Relaxed structures: Cmc21 SrBi2Ta2O9(100) on R-3c NdAlO3(01-12)

1 cell of SrBi2Ta2O9(100) on 1 of NdAlO3(01-12), with [001] along [01-1-1]; the film is strained by −3.9% and −4.4% in the plane and +3.5% along its normal. The learned potential PET-MAD placed the film on the substrate, for up to three pairs of terminations. DFT then relaxed up to 6 Å on each side of the interface, with the rest of the substrate held and the rest of the film rigid, and the same atoms of each slab alone.

The interface (10 Al, 8 Bi, 10 Nd, 66 O, 4 Sr and 8 Ta atoms), relaxed in r2SCAN+rVV10:
106
Lattice="5.2762 0 0 0 5.3164 0 0 0 60.48" pbc="T T F"
O 5.146 0.335 7.121
Nd 5.147 2.441 7.389
O 1.159 3.875 8.905
O 3.82 3.905 8.896
Al 5.14 5.244 8.916
O 1.202 1.379 9.181
O 3.838 1.403 9.187
Al 2.506 2.703 9.258
Nd 2.489 0.046 10.877
O 5.16 5.121 10.926
Nd 5.133 2.658 10.995
O 2.519 2.876 11.038
O 3.74 1.217 12.704
O 1.109 1.426 12.717
Al 5.155 0 12.882
Al 2.517 2.658 12.882
O 3.962 3.862 13.058
O 1.324 4.113 13.058
Nd 2.537 0 14.754
O 5.175 0.251 14.754
O 2.537 2.408 14.754
Nd 5.175 2.658 14.754
O 1.112 3.862 16.45
O 3.75 4.113 16.45
Al 5.196 0 16.627
Al 2.558 2.658 16.627
O 1.365 1.204 16.803
O 4.003 1.454 16.803
Nd 2.578 0 18.499
Nd 5.216 2.658 18.499
O 2.578 2.909 18.499
O 5.216 5.066 18.499
O 3.791 1.204 20.195
O 1.152 1.454 20.195
Al 2.603 2.659 20.349
Al 5.237 5.314 20.383
O 4.05 3.86 20.548
O 1.416 4.124 20.571
O 2.603 2.406 22.187
Nd 0.009 2.647 22.22
O 5.231 0.223 22.286
Nd 2.645 5.29 22.344
Al 2.629 2.62 23.948
O 1.292 3.935 23.986
O 3.931 3.957 23.994
Al 5.263 0.034 24.213
O 1.312 1.387 24.266
O 3.979 1.428 24.264
Nd 0 2.709 25.737
O 5.247 5.056 26.146
O 1.392 1.854 27.497
O 3.982 1.981 27.578
Bi 5.26 0.431 28.142
Bi 2.578 2.581 29.052
O 2.739 0.634 29.896
O 0.23 2.498 29.936
Ta 0.092 2.863 31.739
O 3.675 3.873 31.726
Ta 2.724 0.219 31.786
O 1.059 4.527 31.801
O 4.242 1.315 32.182
O 1.619 1.778 32.192
O 2.715 0.021 33.985
Sr 0.192 0.236 33.982
Sr 2.827 2.856 33.983
O 0.074 3.074 33.988
O 4.252 1.322 35.809
O 1.613 1.77 35.814
Ta 2.736 0.223 36.209
Ta 0.096 2.872 36.207
O 3.719 3.897 36.18
O 1.084 4.511 36.176
O 2.745 0.5 38.075
O 0.101 2.594 38.075
Bi 0.245 0.325 39.088
Bi 2.887 2.768 39.084
O 4.162 1.526 40.395
O 1.526 1.568 40.395
O 1.525 4.224 40.385
O 4.162 4.186 40.383
Bi 2.883 0.112 41.689
Bi 0.242 2.979 41.687
O 2.743 3.16 42.708
O 0.104 5.251 42.706
Ta 0.096 0.212 44.569
O 3.724 1.244 44.608
O 1.088 1.848 44.605
Ta 2.735 2.882 44.572
O 4.25 3.984 44.972
O 1.61 4.426 44.973
Sr 2.827 0.198 46.799
O 0.074 0.416 46.803
O 2.715 2.679 46.801
Sr 0.192 2.894 46.798
O 4.195 4.016 48.501
O 1.557 4.391 48.501
Ta 0.092 0.19 49.004
Ta 2.731 2.903 49.008
O 3.714 1.251 49.081
O 1.077 1.841 49.075
O 2.756 3.505 50.791
O 0.119 4.909 50.791
Bi 3.144 5.213 52.147
Bi 0.508 3.214 52.161
O 4.109 3.766 53.212
O 1.473 4.671 53.211

The strained slab of Cmc21 SrBi2Ta2O9(100) alone (8 Bi, 36 O, 4 Sr and 8 Ta atoms), relaxed in r2SCAN+rVV10:
56
Lattice="5.2762 0 0 0 5.3164 0 0 0 40.32" pbc="T T F"
O 4.11 0.997 7.351
O 1.472 1.925 7.352
Bi 0.524 0.454 8.385
Bi 3.162 2.465 8.39
O 2.742 0.768 9.761
O 0.105 2.148 9.76
Ta 2.731 0.158 11.549
Ta 0.092 2.757 11.547
O 3.712 3.82 11.47
O 1.074 4.411 11.47
O 4.195 1.268 12.052
O 1.556 1.647 12.052
Sr 0.189 0.147 13.75
Sr 2.825 2.767 13.751
O 0.072 2.985 13.756
O 2.712 5.248 13.753
O 4.25 1.232 15.577
O 1.611 1.681 15.582
O 3.716 3.808 15.948
O 1.081 4.421 15.944
Ta 2.733 0.134 15.977
Ta 0.093 2.783 15.975
O 2.743 0.41 17.843
O 0.098 2.505 17.843
Bi 0.243 0.236 18.856
Bi 2.884 2.679 18.852
O 4.159 1.437 20.163
O 1.523 1.479 20.163
O 1.522 4.135 20.153
O 4.159 4.097 20.151
Bi 2.88 0.022 21.457
Bi 0.239 2.89 21.455
O 2.74 3.071 22.476
O 0.102 5.162 22.474
Ta 0.094 0.123 24.337
Ta 2.733 2.793 24.34
O 3.722 1.155 24.376
O 1.085 1.759 24.373
O 4.248 3.895 24.74
O 1.607 4.337 24.741
Sr 2.825 0.109 26.567
O 0.072 0.327 26.571
O 2.712 2.59 26.569
Sr 0.189 2.805 26.566
O 4.192 3.926 28.269
O 1.554 4.302 28.269
Ta 0.089 0.101 28.772
O 3.711 1.161 28.849
O 1.074 1.752 28.843
Ta 2.728 2.814 28.776
O 2.753 3.416 30.559
O 0.117 4.82 30.559
Bi 0.506 3.125 31.929
Bi 3.142 5.123 31.915
O 4.107 3.677 32.98
O 1.47 4.582 32.979
